Relaxed structures: Fd-3m Si(100) on Fm-3m HfO2(110)

6 cells of Si(100) on 5 of HfO2(110), with [01-3] along [1-11]; the film is strained by +3.7% and −2.2% in the plane and −0.5% along its normal. The learned potential PET-MAD placed the film on the substrate, for up to three pairs of terminations. DFT then relaxed up to 6 Å on each side of the interface, with the rest of the substrate held and the rest of the film rigid, and the same atoms of each slab alone.

The strained slab of Fd-3m Si(100) alone (H12Si102), relaxed in r2SCAN+rVV10:
114
Lattice="-7.1247 5.0379 0 -3.5624 -10.0759 0 0 0 36" pbc="T T F"
Si -4.076 -9.463 6.471
Si -7.087 -6.783 6.55
Si -2.182 -4.159 6.831
Si -3.792 -0.836 6.894
Si -9.183 -3.447 7.112
Si -5.558 2.383 7.135
Si -5.559 -8.148 7.784
Si -3.909 -2.998 7.842
Si -5.638 0.181 7.819
Si -7.284 3.77 7.826
Si -7.444 -4.855 7.854
Si -9.3 -1.248 7.895
Si -1.923 -2.287 9.103
Si -3.904 -7.237 9.226
Si -5.644 -3.942 9.151
Si -7.402 -0.619 9.196
Si -3.698 0.99 9.16
Si -9.139 -5.614 9.338
Si -4.735 -5.568 10.605
Si -10.082 -3.893 10.612
Si -6.486 -2.281 10.57
Si -2.876 -0.669 10.583
Si -8.239 1.084 10.563
Si -4.649 2.697 10.583
Si -6.478 -6.47 11.913
Si -2.915 -4.79 11.913
Si -8.259 -3.111 11.913
Si -4.697 -1.432 11.913
Si -1.134 0.248 11.913
Si -6.478 1.927 11.913
Si -5.587 -8.15 13.289
Si -7.368 -4.791 13.289
Si -3.805 -3.112 13.289
Si -9.149 -1.432 13.289
Si -5.587 0.247 13.289
Si -7.368 3.606 13.289
Si -3.806 -7.309 14.615
Si -9.15 -5.63 14.615
Si -5.587 -3.951 14.615
Si -2.025 -2.271 14.615
Si -7.368 -0.592 14.615
Si -3.806 1.087 14.615
Si -4.696 -5.631 15.99
Si -10.04 -3.951 15.99
Si -6.477 -2.272 15.99
Si -2.915 -0.593 15.99
Si -8.258 1.087 15.99
Si -4.696 2.766 15.99
Si -6.478 -6.47 17.316
Si -2.915 -4.79 17.316
Si -8.259 -3.111 17.316
Si -4.697 -1.432 17.316
Si -1.134 0.248 17.316
Si -6.478 1.927 17.316
Si -5.587 -8.15 18.692
Si -7.368 -4.791 18.692
Si -3.805 -3.112 18.692
Si -9.149 -1.432 18.692
Si -5.587 0.247 18.692
Si -7.368 3.606 18.692
Si -3.806 -7.309 20.018
Si -9.15 -5.63 20.018
Si -5.587 -3.951 20.018
Si -2.025 -2.271 20.018
Si -7.368 -0.592 20.018
Si -3.806 1.087 20.018
Si -4.696 -5.631 21.394
Si -10.04 -3.951 21.394
Si -6.477 -2.272 21.394
Si -2.915 -0.593 21.394
Si -8.258 1.087 21.394
Si -4.696 2.766 21.394
Si -6.478 -6.47 22.72
Si -2.915 -4.79 22.72
Si -8.259 -3.111 22.72
Si -4.697 -1.432 22.72
Si -1.134 0.248 22.72
Si -6.478 1.927 22.72
Si -5.586 -8.149 24.091
Si -7.368 -4.791 24.091
Si -3.805 -3.111 24.091
Si -9.149 -1.432 24.091
Si -5.586 0.247 24.091
Si -7.368 3.606 24.091
Si -3.794 -7.327 25.413
Si -9.138 -5.647 25.413
Si -5.576 -3.968 25.413
Si -2.013 -2.289 25.413
Si -7.357 -0.61 25.413
Si -3.794 1.07 25.413
Si -4.681 -5.649 26.785
Si -10.025 -3.97 26.785
Si -6.462 -2.29 26.785
Si -2.9 -0.611 26.785
Si -8.244 1.068 26.785
Si -4.681 2.748 26.785
Si -6.599 -6.202 28.043
Si -3.037 -4.523 28.043
Si -8.38 -2.844 28.043
Si -4.818 -1.164 28.043
Si -1.256 0.515 28.043
Si -6.599 2.194 28.043
H -5.438 -8.226 28.248
H -7.219 -4.868 28.248
H -3.656 -3.188 28.248
H -9 -1.509 28.248
H -5.437 0.17 28.248
H -7.219 3.529 28.248
H -6.389 -6.693 29.428
H -2.826 -5.014 29.428
H -8.17 -3.334 29.428
H -4.607 -1.655 29.428
H -1.045 0.024 29.428
H -6.389 1.704 29.428
